Relaxed structures: Ibam SiSe2(110) on Pna21 CdP2(100)

4 cells of SiSe2(110) on 5 of CdP2(100), with [1-10] along [012]; the film is strained by +4.3% and +0.7% in the plane and −0.4% along its normal. The learned potential PET-MAD placed the film on the substrate, for up to three pairs of terminations. DFT then relaxed up to 6 Å on each side of the interface, with the rest of the substrate held and the rest of the film rigid, and the same atoms of each slab alone.

The interface (40 Cd, 80 P, 64 Se and 32 Si atoms), relaxed in r2SCAN+rVV10:
216
Lattice="-10.3401 5.4024 0 -5.1701 -10.8047 0 0 0 51.84" pbc="T T F"
P -5.818 -8.306 6.767
P -10.988 -2.904 6.767
P -5.818 -2.904 6.767
P -10.988 2.499 6.767
P -5.818 2.499 6.767
Cd -12.715 -4.758 7.053
Cd -7.545 -4.758 7.053
Cd -2.375 -4.758 7.053
Cd -7.545 0.645 7.053
Cd -2.375 0.645 7.053
P -12.099 -6.962 8.06
P -6.929 -6.962 8.06
P -12.099 -1.56 8.06
P -6.929 -1.56 8.06
P -1.759 -1.56 8.06
P -4.46 -9.308 8.212
P -9.63 -3.906 8.212
P -4.46 -3.906 8.212
P -9.63 1.497 8.212
P -4.46 1.497 8.212
P -8.552 -7.787 9.318
P -13.722 -2.385 9.318
P -8.552 -2.385 9.318
P -3.382 -2.385 9.318
P -8.552 3.017 9.318
Cd -10.326 -5.959 9.658
Cd -5.156 -5.959 9.658
Cd -10.326 -0.557 9.658
Cd -5.156 -0.557 9.658
Cd -10.326 4.845 9.658
Cd -7.752 -8.645 11.552
Cd -12.922 -3.242 11.552
Cd -7.752 -3.242 11.552
Cd -2.582 -3.242 11.552
Cd -7.752 2.16 11.552
P -11.135 -5.085 11.886
P -5.965 -5.085 11.886
P -11.135 0.318 11.886
P -5.965 0.318 11.886
P -0.795 0.318 11.886
P -12.153 -6.628 13.01
P -6.983 -6.628 13.01
P -12.153 -1.226 13.01
P -6.983 -1.226 13.01
P -1.813 -1.226 13.01
P -14.738 -4.176 13.134
P -9.568 -4.176 13.134
P -4.398 -4.176 13.134
P -9.568 1.226 13.134
P -4.398 1.226 13.134
P -13.72 -5.72 14.258
P -8.55 -5.72 14.258
P -3.38 -5.72 14.258
P -8.55 -0.317 14.258
P -3.38 -0.317 14.258
Cd -10.337 -7.562 14.593
Cd -5.167 -7.562 14.593
Cd -10.337 -2.16 14.593
Cd -5.167 -2.16 14.593
Cd -10.337 3.242 14.593
Cd -12.922 -4.861 16.511
Cd -7.752 -4.861 16.511
Cd -2.582 -4.861 16.511
Cd -7.752 0.541 16.511
Cd -2.582 0.541 16.511
P -5.965 -8.421 16.846
P -11.135 -3.019 16.846
P -5.965 -3.019 16.846
P -11.135 2.384 16.846
P -5.965 2.384 16.846
P -12.153 -6.877 17.97
P -6.983 -6.877 17.97
P -12.153 -1.475 17.97
P -6.983 -1.475 17.97
P -1.813 -1.475 17.97
P -14.738 -3.927 18.094
P -9.568 -3.927 18.094
P -4.398 -3.927 18.094
P -9.568 1.475 18.094
P -4.398 1.475 18.094
P -8.55 -7.786 19.218
P -13.72 -2.384 19.218
P -8.55 -2.384 19.218
P -3.38 -2.384 19.218
P -8.55 3.019 19.218
Cd -10.337 -5.943 19.553
Cd -5.167 -5.944 19.553
Cd -10.337 -0.541 19.553
Cd -5.167 -0.541 19.553
Cd -10.337 4.861 19.553
Cd -7.734 -8.678 21.443
Cd -12.882 -3.257 21.435
Cd -7.742 -3.211 21.47
Cd -2.584 -3.207 21.493
Cd -7.757 2.175 21.492
P -11.124 -5.096 21.79
P -5.972 -5.051 21.772
P -5.974 0.316 21.816
P -0.8 0.277 21.805
P -11.133 0.355 21.815
P -12.2 -6.583 22.942
P -7.05 -6.589 22.852
P -12.24 -1.167 22.902
P -14.672 -4.238 22.995
P -9.518 -4.225 23.023
P -7.054 -1.175 22.97
P -1.871 -1.188 22.995
P -4.352 1.195 23.05
P -4.392 -4.199 23.057
P -9.544 1.215 23.11
Cd -5.009 -7.489 24.059
Cd -10.207 -2.04 24.108
Cd -10.143 -7.453 24.181
Cd -4.991 -2.014 24.215
P -8.401 -5.594 24.297
P -3.322 -5.607 24.309
P -13.568 -5.531 24.345
Cd -10.139 3.404 24.25
P -8.45 -0.168 24.377
P -3.257 -0.125 24.38
Se -2.776 -3.187 26.445
Se -6.878 2.439 26.493
Se -5.875 -8.361 26.634
Se -9.29 -3.162 26.6
Se -6.257 -1.228 27.723
Se -10.2 4.19 27.687
Se -12.773 -1.4 27.788
Se -8.897 -6.669 27.924
Si -7.152 0.849 28.136
Si -5.96 -9.998 28.247
Si -4.634 -7.269 28.227
Si -3.184 -4.663 28.157
Si -1.996 -1.916 28.199
Si -8.414 -1.847 28.237
Si -11.089 -7.224 28.26
Si -9.728 -4.582 28.347
Se -5.394 -5.143 28.562
Se -9.317 0.227 28.55
Se -11.923 -5.129 28.688
Se -2.912 0.124 28.726
Se -4.926 -8.803 29.911
Se -2.255 -3.457 29.879
Se -6.26 2.016 29.896
Se -8.726 -3.312 29.985
Se -8.077 -6.657 31.541
Se -11.954 -1.254 31.541
Se -5.492 -1.254 31.541
Se -9.369 4.148 31.541
Se -11.425 -4.846 32.778
Se -4.962 -4.846 32.778
Se -8.84 0.556 32.778
Se -2.377 0.556 32.778
Si -8.396 -8.166 33.239
Si -13.584 -5.455 33.246
Si -7.122 -5.455 33.246
Si -12.274 -2.764 33.239
Si -5.811 -2.764 33.239
Si -10.999 -0.053 33.246
Si -4.537 -0.053 33.246
Si -9.689 2.638 33.239
Se -14.431 -3.373 33.714
Se -7.968 -3.373 33.714
Se -11.846 2.03 33.714
Se -5.383 2.03 33.714
Se -7.442 -6.964 34.944
Se -11.319 -1.561 34.944
Se -4.856 -1.561 34.944
Se -8.734 3.841 34.944
Se -10.969 -5.146 36.62
Se -4.506 -5.146 36.62
Se -8.384 0.257 36.62
Se -1.921 0.257 36.62
Se -14.317 -3.335 37.857
Se -7.854 -3.335 37.857
Se -11.732 2.067 37.857
Se -5.269 2.067 37.857
Si -6.136 -9.346 38.324
Si -11.288 -6.656 38.318
Si -4.825 -6.656 38.318
Si -10.014 -3.944 38.324
Si -3.551 -3.944 38.324
Si -8.703 -1.253 38.318
Si -2.24 -1.253 38.318
Si -7.429 1.458 38.324
Se -6.982 -7.264 38.792
Se -10.86 -1.862 38.792
Se -4.397 -1.862 38.792
Se -8.275 3.541 38.792
Se -10.333 -5.453 40.023
Se -3.871 -5.453 40.023
Se -7.748 -0.05 40.023
Se -1.286 -0.05 40.023
Se -13.299 -3.195 41.667
Se -6.836 -3.195 41.667
Se -10.714 2.208 41.667
Se -4.251 2.208 41.667
Se -12.791 -6.759 43.032
Se -6.328 -6.759 43.032
Se -10.206 -1.357 43.032
Se -3.743 -1.357 43.032
Si -8.514 -7.37 43.372
Si -13.671 -4.673 43.377
Si -7.208 -4.673 43.377
Si -12.391 -1.968 43.372
Si -5.929 -1.968 43.372
Si -11.086 0.729 43.377
Si -4.623 0.729 43.377
Si -9.806 3.434 43.372
Se -9.386 -5.284 43.745
Se -2.923 -5.284 43.745
Se -6.801 0.119 43.745
Se -0.338 0.119 43.745
Se -8.893 -8.842 45.079
Se -12.77 -3.44 45.079
Se -6.308 -3.44 45.079
Se -10.185 1.962 45.079

The strained slab of Ibam SiSe2(110) alone (64 Se and 32 Si atoms), relaxed in r2SCAN+rVV10:
96
Lattice="-10.3401 5.4024 0 -5.1701 -10.8047 0 0 0 32" pbc="T T F"
Se -5.603 -8.51 6.711
Se -9.482 -3.108 6.71
Se -3.018 -3.108 6.711
Se -6.897 2.294 6.71
Se -8.976 -6.673 8.012
Se -12.852 -1.27 8.013
Se -6.391 -1.271 8.012
Se -10.267 4.132 8.013
Si -5.965 -9.993 8.413
Si -11.147 -7.289 8.41
Si -4.684 -7.289 8.41
Si -9.843 -4.591 8.412
Si -3.38 -4.591 8.413
Si -8.562 -1.887 8.41
Si -2.099 -1.886 8.411
Si -7.258 0.811 8.412
Se -12.023 -5.203 8.777
Se -5.559 -5.203 8.778
Se -9.438 0.199 8.777
Se -2.974 0.2 8.778
Se -5.039 -8.775 10.116
Se -8.917 -3.373 10.115
Se -2.454 -3.373 10.116
Se -6.333 2.029 10.115
Se -8.021 -6.539 11.752
Se -11.898 -1.137 11.752
Se -5.436 -1.137 11.752
Se -9.313 4.265 11.752
Se -11.369 -4.729 12.99
Se -4.906 -4.729 12.99
Se -8.784 0.673 12.99
Se -2.321 0.673 12.99
Si -8.34 -8.049 13.451
Si -13.528 -5.338 13.457
Si -7.065 -5.338 13.457
Si -12.217 -2.647 13.451
Si -5.755 -2.647 13.451
Si -10.943 0.065 13.457
Si -4.48 0.065 13.457
Si -9.632 2.755 13.451
Se -14.374 -3.255 13.925
Se -7.912 -3.255 13.925
Se -11.789 2.147 13.925
Se -5.327 2.147 13.925
Se -7.385 -6.846 15.156
Se -11.263 -1.444 15.156
Se -4.8 -1.444 15.156
Se -8.678 3.958 15.156
Se -10.912 -5.029 16.831
Se -4.45 -5.029 16.831
Se -8.327 0.374 16.831
Se -1.865 0.374 16.831
Se -14.26 -3.218 18.068
Se -7.798 -3.218 18.068
Se -11.675 2.184 18.068
Se -5.213 2.184 18.068
Si -6.08 -9.229 18.535
Si -11.232 -6.538 18.529
Si -4.769 -6.538 18.529
Si -9.957 -3.827 18.535
Si -3.495 -3.827 18.535
Si -8.647 -1.136 18.529
Si -2.184 -1.136 18.529
Si -7.372 1.575 18.535
Se -6.926 -7.147 19.003
Se -10.804 -1.744 19.003
Se -4.341 -1.744 19.003
Se -8.219 3.658 19.003
Se -10.277 -5.336 20.234
Se -3.814 -5.336 20.234
Se -7.692 0.067 20.234
Se -1.23 0.067 20.234
Se -9.365 -8.48 21.878
Se -13.243 -3.077 21.878
Se -6.78 -3.077 21.878
Se -10.658 2.325 21.878
Se -12.735 -6.642 23.244
Se -6.272 -6.642 23.244
Se -10.15 -1.24 23.244
Se -3.687 -1.24 23.244
Si -8.457 -7.253 23.584
Si -13.615 -4.556 23.589
Si -7.152 -4.556 23.589
Si -12.335 -1.851 23.584
Si -5.872 -1.851 23.584
Si -11.03 0.846 23.589
Si -4.567 0.846 23.589
Si -9.75 3.552 23.584
Se -5.452 -10.569 23.956
Se -9.329 -5.167 23.956
Se -2.867 -5.167 23.956
Se -6.745 0.236 23.956
Se -8.836 -8.725 25.29
Se -12.714 -3.323 25.29
Se -6.251 -3.323 25.29
Se -10.129 2.08 25.29
